Relaxed surfaces of Sr6CaZrB6O18 (R-3)

Miller indices refer to the conventional cell with roughly a = 12.2 Å, c = 9.3 Å. A slab's termination, or an adsorbate's site, needn't be the most stable one. Unless it was free, the lattice is the bulk crystal's, which may come from another functional.

A (3-2-12) slab (24 B, 4 Ca, 72 O, 24 Sr and 4 Zr atoms), relaxed in r2SCAN+rVV10 with the first 54 atoms held:
128
Lattice="9.3957 0 0 -3.2339 14.0685 0 0 0 27.5922" pbc="T T F"
Sr 4.878 2.502 11.666
O 3.256 4.672 11.666
O 5.574 5.21 11.782
B 6.375 10.848 11.817
O 2.265 11.096 11.888
O 1.085 14.047 11.892
O 6.129 12.174 12.002
Sr 3.759 13.23 12.016
Sr 1.498 0.079 12.301
B 8.315 1.744 12.288
Zr 1.617 3.56 12.279
B 4.314 5.377 12.271
Sr 1.736 7.042 12.258
Ca 0 10.594 12.279
Sr 5.637 7.959 12.542
O 3.267 9.014 12.557
O -1.085 7.142 12.667
O -2.265 10.093 12.67
B 3.021 10.341 12.742
O 7.055 1.91 12.777
O -0.022 2.449 12.892
Sr 7.751 4.619 12.893
B 0.968 13.392 13.08
O 4.003 6.249 13.277
O -0.123 12.644 13.427
O 2.712 2.344 13.552
O 1.063 4.894 13.767
O 3.635 10.997 13.825
O 1.986 13.548 14.04
O 4.821 3.248 14.165
O 0.694 9.643 14.315
B 3.73 2.5 14.512
Sr 6.342 11.273 14.699
O 4.72 13.443 14.7
O -2.358 13.981 14.815
B 1.677 5.55 14.851
O 6.963 5.798 14.922
O 5.783 8.749 14.925
O 1.431 6.877 15.035
Sr -0.939 7.933 15.05
B 9.012 0.079 15.305
Sr 6.434 1.744 15.291
Ca 4.698 5.297 15.313
Sr 2.962 8.85 15.335
B 0.384 10.515 15.321
Zr 3.081 12.331 15.313
Sr 0.939 2.661 15.576
O 7.964 3.717 15.591
O 3.613 1.845 15.7
O 2.433 4.796 15.704
B 7.719 5.044 15.775
O -0.876 10.681 15.81
O 1.442 11.22 15.926
Sr -0.181 13.39 15.926
O 7.799 0.187 8.188
O -1.033 9.349 8.24
O 5.407 10.512 8.221
O 3.913 1.441 8.311
O 3.863 5.879 8.58
O 0.92 2.163 8.846
Sr 2.801 3.793 8.823
O -0.471 5.362 8.838
Sr 0.457 7.574 8.85
B 5.03 1.89 8.859
O 0.866 10.702 8.944
B -0.445 10.385 8.991
B 3.56 13.923 8.991
B 3.825 7.125 9.107
Ca 8.141 2.165 9.212
O 5.316 3.182 9.199
O 5.051 7.822 9.195
Zr 6.485 9.329 9.21
Sr 6.063 12.619 9.228
Sr 6.245 5.521 9.416
O 5.938 0.923 9.465
Sr 0.71 13.207 9.48
O 2.7 7.718 9.628
O 3.367 12.724 9.609
B 1.6 1.427 9.748
Sr 3.204 10.165 9.692
O 1.724 0.071 9.811
O -1.353 11.035 9.833
B -0.387 4.754 10.047
O 7.956 3.997 10.516
O 7.387 7.637 10.51
O 2.228 2.178 10.814
O 0.721 4.898 10.895
O 5.581 10.151 10.897
O 0.129 8.506 11.129
O 8.6 0.912 11.237
B -1.001 7.779 11.454
B 5.699 8.113 16.138
O 8.727 0.911 16.355
O 4.569 7.386 16.464
O -0.883 5.741 16.696
O 3.977 10.994 16.697
O 2.47 13.714 16.778
O 6.707 8.254 17.083
O 6.137 11.895 17.076
B 5.085 11.137 17.545
B 6.332 0.397 17.844
O 6.207 1.752 17.781
O 6.051 4.857 17.759
Sr 1.493 5.727 17.9
O 1.331 3.167 17.984
O 1.998 8.174 17.964
O 1.994 0.901 18.127
Sr 3.988 2.685 18.112
Sr -1.547 10.371 18.176
Sr 8.03 3.272 18.364
Zr 7.609 6.563 18.383
O -0.354 8.07 18.397
O -0.618 12.709 18.393
Ca 5.952 13.726 18.38
B 0.873 8.767 18.485
B 1.138 1.969 18.601
O 3.832 5.19 18.648
B 5.143 5.507 18.601
Sr 4.241 8.318 18.743
O 3.778 13.729 18.747
B -0.332 14.001 18.733
O 5.169 10.53 18.754
Sr 1.897 12.099 18.769
O 0.835 10.013 19.012
O 4.019 0.383 19.281
O 0.133 1.636 19.404
O -0.709 5.379 19.372
O 5.731 6.543 19.352

A (3-2-12) slab (24 B, 4 Ca, 72 O, 24 Sr and 4 Zr atoms), relaxed in r2SCAN+rVV10 with the first 56 atoms held:
128
Lattice="9.3957 0 0 -3.2339 14.0685 0 0 0 28.0218" pbc="T T F"
B 3.73 2.5 11.693
Sr 6.342 11.273 11.881
O 4.72 13.443 11.881
B 1.677 5.55 12.032
O -2.358 13.981 11.997
O 6.963 5.798 12.103
O 5.783 8.749 12.107
O 1.431 6.877 12.216
Sr -0.939 7.933 12.231
B 9.012 0.079 12.486
Sr 6.434 1.744 12.472
Ca 4.698 5.297 12.494
Sr 2.962 8.85 12.516
B 0.384 10.515 12.502
Zr 3.081 12.331 12.494
Sr 0.939 2.661 12.757
O 7.964 3.717 12.772
O 3.613 1.845 12.882
O 2.433 4.796 12.885
B 7.719 5.044 12.956
O -0.876 10.681 12.992
O 1.442 11.22 13.107
Sr -0.181 13.39 13.108
B 5.665 8.095 13.295
O 8.701 0.952 13.492
O 4.575 7.347 13.642
O 4.176 11.115 13.767
O -1.063 5.7 14.04
O 2.527 13.666 13.982
O 6.683 8.251 14.255
O 6.285 12.019 14.38
O 5.392 4.345 14.53
B 5.194 11.271 14.727
Sr 1.645 5.976 14.914
O 0.022 8.146 14.915
O 2.34 8.684 15.03
B 6.375 0.253 15.065
O 2.265 0.501 15.137
O 1.085 3.452 15.14
O 6.129 1.58 15.25
Sr 3.759 2.636 15.265
Ca 0 0 15.528
Sr 7.659 3.553 15.549
B 5.082 5.218 15.536
Zr -1.617 7.034 15.528
B 1.08 8.851 15.519
Sr -1.498 10.516 15.506
Sr 2.403 11.433 15.791
O 0.033 12.488 15.805
O 5.077 10.616 15.915
O 3.897 13.567 15.919
O 3.822 5.384 16.025
B -0.213 13.815 15.99
O 6.14 5.923 16.141
Sr 4.517 8.093 16.141
B 0.968 2.798 16.329
O 7.815 0.824 8.403
O 5.396 10.366 8.412
O 5.501 4.168 8.519
Sr 2.579 7.116 8.624
O 0.461 8.03 8.639
O 3.139 4.602 8.689
O 0.409 5.612 8.747
Sr 4.067 12.534 8.891
Sr 5.49 1.846 9.041
O 0.277 2.304 9.015
B -0.205 6.912 9.028
O 2.365 10.719 8.985
O 0.85 13.997 9.046
B 4.503 4.885 9.058
B 6.416 10.927 9.102
B 8.346 1.76 9.213
O 6.407 12.285 9.395
Zr 1.449 3.903 9.491
Ca 0.196 10.238 9.478
Sr 1.619 0.09 9.639
O -1.37 6.972 9.726
Sr 5.843 8.232 9.697
O -2.04 10.147 9.782
O 4.664 5.972 9.889
B 3.116 10.124 9.937
O 3.4 8.79 10.041
Sr 7.361 4.699 10.052
B 0.996 13.317 10.226
O 7.628 2.273 10.259
O 0.007 12.496 10.684
O 2.613 2.519 10.758
O 3.629 10.967 10.988
O 2.104 13.604 11.063
O 0.883 4.753 11.16
O 4.865 3.159 11.298
O 0.707 9.596 11.554
O 0.757 9.77 16.468
O -0.167 2.139 16.724
O 3.815 0.544 16.862
O -0.64 5.762 16.959
O 7.231 8.399 17.034
O 2.085 2.778 17.264
O 1.457 6.87 17.338
O 6.465 3.025 17.763
B 0.468 6.049 17.796
Sr 6.733 0.598 17.97
O -1.936 10.576 17.981
B -1.652 9.242 18.084
O 6.195 13.394 18.133
O 3.504 9.219 18.24
Sr 5.017 11.134 18.325
O 2.834 12.394 18.296
Sr 3.079 5.207 18.383
Zr 3.249 1.394 18.531
Ca 1.268 9.128 18.544
O 4.453 7.081 18.626
B 5.748 3.537 18.808
B 4.443 8.438 18.92
B 0.195 0.412 18.963
O 4.421 2.993 19.007
Sr -0.792 3.451 18.981
O 0.614 5.369 18.976
O -0.901 8.647 19.037
B 1.669 12.454 18.994
Sr 6.793 6.832 19.131
O 1.559 0.695 19.333
O 1.055 13.753 19.274
O 1.003 11.335 19.383
Sr -1.115 12.25 19.398
O 8.593 1.13 19.503
O 6.278 4.473 19.619
O 5.464 9 19.61

A (11-20) slab (12 B, 2 Ca, 36 O, 12 Sr and 2 Zr atoms), relaxed in r2SCAN+rVV10:
64
Lattice="7.7027 0 0 3.7581 8.5276 0 0 0 27.881" pbc="T T F"
O 10.718 6.992 7.724
Sr 6.551 0.949 8.02
Sr 4.169 4.776 8.623
B 10.02 6.879 8.871
O 0.917 1.153 9.009
O 5.871 3.061 9.094
B 2.222 1.455 9.26
O 9.589 5.615 9.3
O 3.241 0.577 9.383
O 2.541 2.834 9.537
O 9.693 7.937 9.691
B 6.653 3.082 10.222
O 4.928 6.448 10.224
Sr 7.345 6.939 10.412
O 7.439 4.209 10.518
Zr 9.47 4.244 10.797
Ca 0.136 0.012 10.942
O 6.646 2.087 11.168
O 3.861 4.587 11.241
B 4.795 5.638 11.329
Sr 4.206 1.774 11.447
O 1.917 0.744 12.214
O 8.987 5.781 12.181
O 1.838 3.09 12.536
O 5.546 5.798 12.45
B 9.3 7.118 12.478
O 8.278 8.021 12.546
O 10.602 7.435 12.74
B 1.477 1.799 12.961
Sr 7.072 3.875 13.215
O 5.006 2.601 13.791
Sr 3.335 5.107 13.836
Sr 6.153 7.685 14.045
O 8.427 1.662 14.09
Sr 6.361 0.389 14.666
B 4.254 2.465 14.92
O 6.59 5.356 15.141
O 3.892 1.174 15.345
O 8.913 4.77 15.335
B 7.891 5.673 15.403
O 3.943 6.994 15.431
O 3.814 3.52 15.667
O 8.205 7.01 15.7
Sr 1.525 2.49 16.434
B 4.693 7.154 16.552
O 5.627 8.204 16.64
O 6.787 2.177 16.713
Ca 5.594 4.252 16.939
Zr 3.963 0.02 17.084
O 5.995 0.055 17.363
Sr 9.846 5.852 17.469
B 6.78 1.182 17.659
O 4.561 6.343 17.657
O 7.498 4.855 18.19
O 3.189 1.43 18.344
O 2.489 3.687 18.498
B 3.508 2.809 18.621
O 7.602 7.177 18.581
O 7.562 1.202 18.787
O 4.813 3.111 18.872
B 7.172 5.913 19.01
Sr 5.32 8.016 19.258
Sr 6.882 3.314 19.861
O 6.473 5.8 20.157

A (01-12) slab (18 B, 3 Ca, 54 O, 18 Sr and 3 Zr atoms), relaxed in r2SCAN+rVV10:
96
Lattice="7.7027 0 0 0 12.2085 0 0 0 27.9627" pbc="T T F"
O 4.208 11.76 7.649
Sr 3.467 1.822 7.839
B 6.882 1.38 8.128
O 0.534 1.6 8.092
O 2.943 7.171 8.055
O 6.55 12.184 8.193
B 5.338 11.439 8.323
O 5.925 2.294 8.403
O 0.84 8.303 8.393
Sr 3.096 9.58 8.446
O 3.285 4.097 8.64
B 1.628 7.252 8.613
O 5.367 10.385 9.2
Sr 0.837 3.791 9.337
Zr 3.635 5.825 9.482
O 1.415 6.236 9.549
O 5.685 5.608 9.912
Ca 0.465 12.187 9.872
Sr 6.587 8.37 9.981
O 3.244 1.394 10.236
O 2.079 10.673 10.319
O 3.905 7.748 10.648
Sr 5.104 3.084 10.66
O 1.02 1.927 10.991
B 6.537 5.565 11.046
B 2.319 1.588 11.227
O 3.106 4.824 11.246
O 7.217 4.396 11.278
O 0.734 8.992 11.446
B 1.586 10.03 11.435
Sr 4.314 11.494 11.431
O 6.793 11.701 11.623
O 6.704 6.657 11.837
B 4.296 8.065 11.954
Sr 1.52 6.689 12.147
O 5.002 9.231 12.207
O 5.815 1.519 12.45
B 6.727 0.52 12.526
O 2.689 1.323 12.55
B 3.423 4.561 12.584
O 1.974 10.589 12.666
O 4.722 4.266 12.9
O 3.893 7.28 13.013
Sr 0.316 3.095 13.256
O 2.401 4.492 13.48
Sr 7.122 9.792 13.469
O 7.6 0.481 13.62
Ca 5.738 6.096 13.948
Zr 1.886 12.2 13.948
O 3.876 11.71 14.276
Sr 4.354 2.399 14.426
O 1.372 7.699 14.416
Sr 3.457 9.096 14.64
O 7.583 4.912 14.883
O 6.753 7.925 14.996
O 1.799 1.602 15.229
B 0.35 7.63 15.312
O 1.084 10.868 15.346
O 5.661 10.672 15.446
B 4.749 11.672 15.37
O 6.473 2.96 15.689
Sr 2.253 5.502 15.749
B 7.18 4.126 15.942
O 4.771 5.534 16.059
O 4.683 0.49 16.273
O 3.039 3.199 16.45
Sr 7.162 0.697 16.465
B 2.186 2.161 16.461
O 0.667 7.367 16.65
O 4.258 7.795 16.618
B 1.454 10.603 16.669
B 4.938 6.626 16.85
O 2.753 10.264 16.905
O 7.571 4.444 17.248
Sr 6.371 9.107 17.236
O 1.693 1.518 17.576
O 0.529 10.797 17.659
Sr 4.889 3.821 17.914
Ca 3.308 0.004 18.024
O 5.79 6.583 17.984
O 2.358 5.956 18.347
Zr 0.137 6.366 18.414
Sr 2.936 8.4 18.559
O 6.108 1.806 18.696
B 2.145 4.939 19.283
O 0.488 8.094 19.256
Sr 0.677 2.611 19.45
O 2.933 3.888 19.503
O 5.551 9.898 19.493
B 6.138 0.752 19.573
O 4.926 0.007 19.703
O 0.83 5.02 19.84
O 3.239 10.591 19.804
B 4.594 10.811 19.768
Sr 0.306 10.369 20.057
O 7.267 0.431 20.247

A (02-21) slab (18 B, 3 Ca, 54 O, 18 Sr and 3 Zr atoms), relaxed in r2SCAN+rVV10 with the first 35 atoms held:
96
Lattice="9.3957 0 0 -1.464 9.281 0 0 0 29.2081" pbc="T T F"
O 5.761 1.437 12.133
B -0.384 2.998 12.312
O -0.77 7.098 12.298
O 5.667 8.799 12.417
B 1.557 8.778 12.674
Ca 0 0 12.831
B 6.375 0.503 12.989
O 2.265 0.482 13.246
O 8.701 2.183 13.365
B 8.315 6.283 13.351
O 2.171 7.844 13.53
O 7.055 5.836 13.61
Sr 6.434 3.338 13.942
Sr 4.878 7.042 13.972
O 3.613 2.957 14.121
O 2.712 5.161 14.188
O -0.022 5.828 14.161
O 6.129 0.583 14.326
B 3.73 4.251 14.529
Sr 0.939 3.239 14.897
Zr 1.617 6.648 15.13
O 7.809 8.558 15.067
O 4.821 4.737 15.194
Sr 3.759 0.776 15.364
B -0.496 9.045 15.732
O 7.964 3.432 15.935
O 1.085 1.058 16.14
O 3.256 7.467 16.1
O 0.522 8.135 16.073
Sr 7.659 0.677 16.319
Sr 7.751 6.254 16.289
O 1.063 5.452 16.731
O 5.574 7.46 16.651
O 5.392 1.832 16.896
B 4.314 7.013 16.91
O 1.04 4.955 7.876
O 4.492 3.372 8.036
Ca 3.207 5.25 8.037
B 5.611 4.241 8.413
O 5.383 5.556 8.459
O 2.543 2.046 8.739
B 0.943 6 8.746
B 3.86 2.311 8.772
O 6.785 3.678 8.844
O 1.94 6.999 8.76
Sr 0.357 3.258 9.427
Sr 0.339 8.727 9.404
O 4.686 1.61 9.636
O 7.199 8.244 9.687
O 7.446 0.994 9.751
O 0.003 5.997 9.75
B 8.592 0.262 10.032
Sr 4.169 8.47 10.305
O 3.049 4.546 10.392
Zr 6.387 2.527 10.492
O 0.265 0.931 10.61
Sr 7.076 6.016 10.557
B 4.178 5.006 11.028
O 5.192 4.077 11.314
O 1.836 8.714 11.341
O 7.977 3.443 11.466
O 4.307 6.298 11.462
Sr 3.093 2.266 11.71
Sr 1.519 5.98 11.755
O 0.876 3.483 12.081
O 2.424 3.553 17.073
B 7.773 3.479 17.29
Ca 4.729 4.001 17.443
B 1.668 4.544 17.623
O 7.002 4.498 17.825
B 5.083 1.029 17.949
O 4.005 6.172 17.942
O 3.814 0.573 18.173
O 8.407 2.593 18.156
Sr 1.525 1.727 18.439
Sr 1.69 7.4 18.489
O 6.124 0.57 18.757
O 1.405 4.653 18.972
O -1.009 7.037 18.973
O 7.44 9.226 18.954
B -0.892 8.37 19.301
Sr 5.49 7.39 19.583
O 4.546 3.235 19.694
Sr 8.349 4.76 19.804
O 0.238 8.931 19.816
Zr 7.663 1.294 19.998
B 5.655 3.801 20.272
O 3.117 7.362 20.422
O 5.718 5.146 20.545
O 6.755 3.017 20.596
Sr 3.199 5.052 20.661
Sr 4.382 0.4 20.752
O 0.125 2.25 20.898
O 6.952 0.086 21.233
B 1.292 2.134 21.39
O 2.488 2.186 21.745

A (10-11) slab (12 B, 2 Ca, 36 O, 12 Sr and 2 Zr atoms), relaxed in r2SCAN+rVV10 with the first 23 atoms held:
64
Lattice="7.7027 0 0 -1.9723 7.4459 0 0 0 28.8445" pbc="T T F"
O -0.94 6.806 11.595
Sr 1.521 6.948 11.825
O 3.182 4.821 12.068
O -0.107 4.642 12.23
O 5.823 0.57 12.316
Sr 5.354 2.992 12.528
O 3.188 1.668 13.065
B 3.532 5.326 13.334
O 0.883 2.178 13.519
Ca 0 0 13.609
O 4.848 5.267 13.7
B 2.199 2.12 13.885
O 2.542 5.778 14.153
Sr 0.376 4.454 14.691
O -0.092 6.876 14.903
O 5.838 2.804 14.988
O 2.549 2.625 15.151
Sr 4.209 0.498 15.394
O 6.67 0.64 15.624
B 6.684 2.005 15.695
Sr 4.355 4.652 16.047
B -0.486 6.786 16.209
O -0.127 2.603 16.605
Sr 2.271 6.819 7.912
O 4.354 1.708 7.997
O 0.106 5.46 8.033
O 4.41 5.375 8.214
Sr 6.071 3.349 8.483
O 0.746 3.217 8.684
B 0.855 4.554 8.747
B 3.624 1.802 9.15
Sr -1.408 7.154 9.157
O 2.778 0.805 9.576
O 1.775 5.112 9.677
O 3.84 2.908 9.996
Zr 3.818 4.989 10.044
O 3.726 7.105 10.138
O 6.876 1.696 10.463
O 5.854 4.855 10.609
B 6.161 0.664 10.997
Sr 1.375 2.8 11.135
B -0.957 5.434 11.532
O -1.196 5.748 16.733
O 1.927 0.363 17.079
Zr 1.869 2.463 17.111
O 1.864 4.532 17.134
O 3.035 6.593 17.405
O 3.855 2.402 17.616
B 2.292 5.592 17.95
Sr 7.128 0.292 18.128
B 4.777 2.879 18.593
O 4.729 4.214 18.898
O 1.199 2.135 19.048
Sr -0.423 4.28 18.964
O 5.653 1.981 19.091
O 1.877 5.603 19.245
Sr 3.366 0.496 19.378
O -1.044 6.632 20.062
B 1.575 2.641 20.356
Ca 3.184 4.512 20.748
O 2.83 2.296 20.782
B 5.695 6.383 20.848
O 0.87 3.626 20.906
O 4.653 6.128 21.492

A (10-11) slab (24 B, 4 Ca, 72 O, 24 Sr and 4 Zr atoms), relaxed in r2SCAN+rVV10 with the first 50 atoms held:
128
Lattice="7.7027 0 0 3.7581 14.8919 0 0 0 29.4229" pbc="T T F"
Sr 8.079 4.454 12.298
Sr 6.107 11.9 12.298
O 7.61 6.876 12.51
O 5.638 14.321 12.51
O 5.838 2.804 12.595
O 3.865 10.25 12.595
O 2.549 2.625 12.758
O 8.279 10.071 12.758
Sr 4.209 0.498 13
Sr 2.237 7.944 13
O 6.67 0.64 13.23
O 4.698 8.085 13.23
B 6.684 2.005 13.301
B 4.712 9.451 13.301
Sr 4.355 4.652 13.653
Sr 10.085 12.098 13.653
B 7.217 6.786 13.816
B 5.245 14.232 13.816
O 7.576 2.603 14.212
O 5.604 10.049 14.212
O 6.527 5.727 14.323
O 4.554 13.173 14.323
O 1.885 0.368 14.691
Zr 1.879 2.442 14.711
O 1.873 4.515 14.732
O 7.616 7.814 14.691
Zr 7.609 9.888 14.711
O 7.603 11.961 14.732
O 2.962 6.602 15.099
O 8.692 14.048 15.099
O 3.885 2.28 15.211
O 9.615 9.726 15.211
B 2.272 5.543 15.607
B 8.002 12.989 15.607
Sr 7.106 0.231 15.77
Sr 5.134 7.677 15.77
B 4.776 2.879 16.122
B 2.804 10.324 16.122
O 4.791 4.244 16.193
O 10.521 11.69 16.193
Sr 7.252 4.385 16.422
Sr 5.28 11.831 16.422
O 1.209 2.258 16.665
O 6.94 9.704 16.665
O 5.623 2.079 16.828
O 3.651 9.525 16.828
O 1.878 5.454 16.913
O 7.609 12.9 16.913
Sr 3.382 0.429 17.125
Sr 9.112 7.875 17.125
O 2.886 4.074 7.055
Zr 3.985 5.301 7.879
O 3.343 7.212 7.898
O 7.204 1.675 8.243
O 5.835 4.623 8.325
O 4.158 12.071 8.32
O 4.668 9.19 8.456
Sr 1.414 2.991 8.695
B 3.971 8.108 8.814
Sr 6.368 10.753 8.799
B 7.054 0.515 8.872
O 4.209 14.47 8.96
B 6.714 5.383 9.121
B 4.571 13.077 9.067
O 6.657 6.729 9.194
O 5.993 0.299 9.742
O 3.132 4.817 9.671
Sr 9.098 6.854 9.741
Sr 7.429 14.356 9.659
O 7.669 4.657 9.818
O 8.59 12.041 9.799
Sr 3.059 10.506 10.024
O 5.57 12.854 10.023
Sr 5.624 2.818 10.096
O 3.666 7.875 10.144
O 3.266 1.687 10.657
O 8.857 9.031 10.708
B 9.106 12.64 10.923
B 3.553 5.277 10.951
O 0.928 2.135 11.068
O 6.598 9.773 11.057
Ca 5.686 7.508 11.161
O 4.871 5.221 11.27
O 10.445 12.598 11.274
Ca 3.764 14.69 11.33
B 2.232 2.122 11.469
B 7.9 9.615 11.461
O 2.562 5.673 11.812
O 8.243 13.314 11.783
O 6.926 6.657 17.611
O 5.004 13.907 17.64
B 1.588 2.714 17.962
B 7.257 10.207 17.954
Ca 9.483 12.531 18.093
O 10.504 14.623 18.149
O 4.618 7.108 18.153
Ca 3.802 4.821 18.262
O 2.891 2.556 18.366
O 8.56 10.194 18.355
B 5.936 7.052 18.472
B 4.14 14.581 18.499
O 8.334 3.299 18.715
O 6.222 10.642 18.766
O 5.823 4.454 19.279
Sr 3.865 9.511 19.327
Sr 6.429 1.823 19.399
O 7.677 14.367 19.4
O 0.898 0.288 19.624
O 9.522 7.673 19.605
Sr 8.094 5.476 19.682
O 3.495 12.03 19.681
O 6.356 7.512 19.752
Sr 5.817 12.865 19.764
O 2.832 5.6 20.229
B 2.775 6.947 20.301
B 8.675 14.144 20.356
O 9.038 12.751 20.463
Sr 3.12 1.576 20.624
B 5.517 4.221 20.608
B 10.137 11.814 20.551
Sr 8.075 9.338 20.728
O 4.82 3.139 20.967
O 5.331 0.258 21.103
O 3.653 7.706 21.098
O 9.987 10.654 21.18
O 6.145 5.118 21.525
Zr 5.504 7.028 21.544
O 6.602 8.255 22.368

A (3-2-12) slab (36 B, 6 Ca, 108 O, 36 Sr and 6 Zr atoms), relaxed in r2SCAN+rVV10 with the first 66 atoms held:
192
Lattice="9.3957 0 0 -3.2339 14.0685 0 0 0 33.659" pbc="T T F"
O 1.063 4.894 13.767
O 3.635 10.997 13.825
O 1.986 13.548 14.04
O 4.821 3.248 14.165
O 0.694 9.643 14.315
B 3.73 2.5 14.512
Sr 6.342 11.273 14.699
O 4.72 13.443 14.7
O -2.358 13.981 14.815
B 1.677 5.55 14.851
O 6.963 5.798 14.922
O 5.783 8.749 14.925
O 1.431 6.877 15.035
Sr -0.939 7.933 15.05
B 9.012 0.079 15.305
Sr 6.434 1.744 15.291
Ca 4.698 5.297 15.313
Sr 2.962 8.85 15.335
B 0.384 10.515 15.321
Zr 3.081 12.331 15.313
Sr 0.939 2.661 15.576
O 7.964 3.717 15.591
O 3.613 1.845 15.7
O 2.433 4.796 15.704
B 7.719 5.044 15.775
O -0.876 10.681 15.81
O 1.442 11.22 15.926
Sr -0.181 13.39 15.926
B 5.665 8.095 16.114
O 8.701 0.952 16.31
O 4.575 7.347 16.46
O 4.176 11.115 16.585
O 2.527 13.666 16.8
O -1.063 5.7 16.859
O 6.683 8.251 17.074
O 6.285 12.019 17.199
O 5.392 4.345 17.349
B 5.194 11.271 17.545
Sr 1.645 5.976 17.733
O 0.022 8.146 17.733
O 2.34 8.684 17.848
B 6.375 0.253 17.884
O 2.265 0.501 17.955
O 1.085 3.452 17.959
O 6.129 1.58 18.068
Sr 3.759 2.636 18.083
Ca 0 0 18.346
Zr -1.617 7.034 18.346
B 1.08 8.851 18.338
Sr -1.498 10.516 18.324
Sr 7.659 3.553 18.368
B 5.082 5.218 18.354
Sr 2.403 11.433 18.609
O 0.033 12.488 18.624
O 5.077 10.616 18.734
O 3.897 13.567 18.737
O 3.822 5.384 18.844
B -0.213 13.815 18.808
O 6.14 5.923 18.959
Sr 4.517 8.093 18.96
B 0.968 2.798 19.147
O 0.77 9.723 19.344
O -0.123 2.05 19.494
O -0.522 5.818 19.619
O 7.225 8.368 19.833
O 3.635 0.403 19.892
O 7.822 0.205 8.212
O 3.967 1.487 8.332
O -0.994 9.323 8.254
O 5.457 10.54 8.262
O 3.897 5.877 8.652
Sr 2.869 3.77 8.825
O -0.458 5.374 8.823
B 5.097 1.905 8.886
O 0.946 2.158 8.852
Sr 0.533 7.557 8.854
O 0.885 10.709 8.947
B -0.42 10.37 8.996
B 3.593 13.933 9.025
B 3.879 7.138 9.144
Ca 8.153 2.203 9.21
O 5.433 3.187 9.214
O 5.109 7.829 9.176
Zr 6.528 9.336 9.239
Sr 6.08 12.651 9.289
O 5.96 0.915 9.5
Sr 6.312 5.519 9.473
Sr 0.735 13.226 9.485
Sr 3.256 10.214 9.606
O 3.405 12.73 9.634
O 2.77 7.755 9.676
O 1.751 0.068 9.836
B 1.622 1.421 9.756
O -1.33 10.996 9.857
B -0.276 4.783 10.031
O 7.406 7.642 10.527
O 8.117 4.023 10.584
O 2.264 2.172 10.81
O 0.909 4.959 10.777
O 5.567 10.107 10.959
O 0.177 8.424 11.134
O 8.565 0.911 11.199
B -0.976 7.736 11.466
Sr 4.933 2.427 11.737
O 3.409 4.53 11.737
O 5.677 5.203 11.834
O 2.355 10.986 11.827
B 6.33 10.856 11.86
O 1.155 13.998 11.853
O 6.094 12.199 11.982
Sr 3.738 13.207 12.095
B 8.323 1.762 12.24
Zr 1.656 3.581 12.208
Ca 0.045 10.499 12.19
B 4.41 5.319 12.315
Sr 1.852 7.048 12.255
Sr 1.46 0.113 12.372
Sr 5.687 7.993 12.541
O -1.099 7.127 12.686
O 3.293 8.937 12.728
O -2.203 10.17 12.678
B 3.068 10.272 12.749
O 7.09 1.92 12.803
O 0.017 2.443 12.82
Sr 7.8 4.629 12.971
B 0.989 13.363 13.05
O 4.056 6.222 13.273
O -0.101 12.605 13.352
O 2.707 2.354 13.557
O 1.991 2.943 20.102
O 1.565 6.76 20.307
O -2.592 13.144 20.386
B 0.475 6.003 20.609
Sr 6.294 0.668 20.688
O 4.681 2.854 20.839
O 7.004 3.378 20.856
B -1.604 9.094 20.91
O -1.829 10.428 20.931
O 3.667 9.196 20.981
O 2.563 12.238 20.973
Sr 5.173 11.372 21.118
Sr 3.238 5.185 21.287
B -2.946 14.047 21.344
B 5.771 3.535 21.418
Sr -0.388 12.317 21.404
Zr 3.042 1.716 21.451
Ca 1.419 8.867 21.469
Sr 7.122 6.158 21.564
O 4.766 7.166 21.677
O 8.416 0.094 21.825
O 0.309 5.367 21.806
O -0.891 8.38 21.832
B 4.53 8.51 21.799
O 1.289 0.767 21.922
Sr -0.235 2.87 21.922
B 2.44 11.63 22.193
O 5.529 4.386 22.46
O 1.287 10.942 22.525
O 5.293 9.259 22.7
O 2.434 3.125 22.849
O 3.789 0.338 22.882
O 5.977 1.275 23.075
O 3.454 11.723 23.132
B 4.974 0.514 23.628
O 2.947 5.23 23.823
O 2.794 8.37 23.802
B 3.075 3.876 23.903
O 7.454 6.636 24.025
O -1.306 11.611 23.983
Sr -1.792 9.152 24.053
O 8.134 4.382 24.159
Sr 0.729 6.14 24.174
Sr 4.548 13.847 24.186
O 8.66 2.111 24.445
Ca 5.941 3.094 24.449
Sr 4.779 6.714 24.37
Zr 4.331 10.029 24.42
O 5.751 11.537 24.483
B -2.415 12.228 24.515
B 7.267 5.433 24.634
O 0.579 8.657 24.712
B 1.884 8.996 24.663
Sr 1.829 1.527 24.834
O 3.752 3.139 24.807
B -0.399 3.392 24.773
Sr 0.931 11.809 24.805
O 1.922 13.992 24.836
O -2.433 13.489 25.007
O 0.731 3.81 25.326
O 6.272 5.092 25.447
O 5.403 8.826 25.397
O 2.458 10.043 25.405
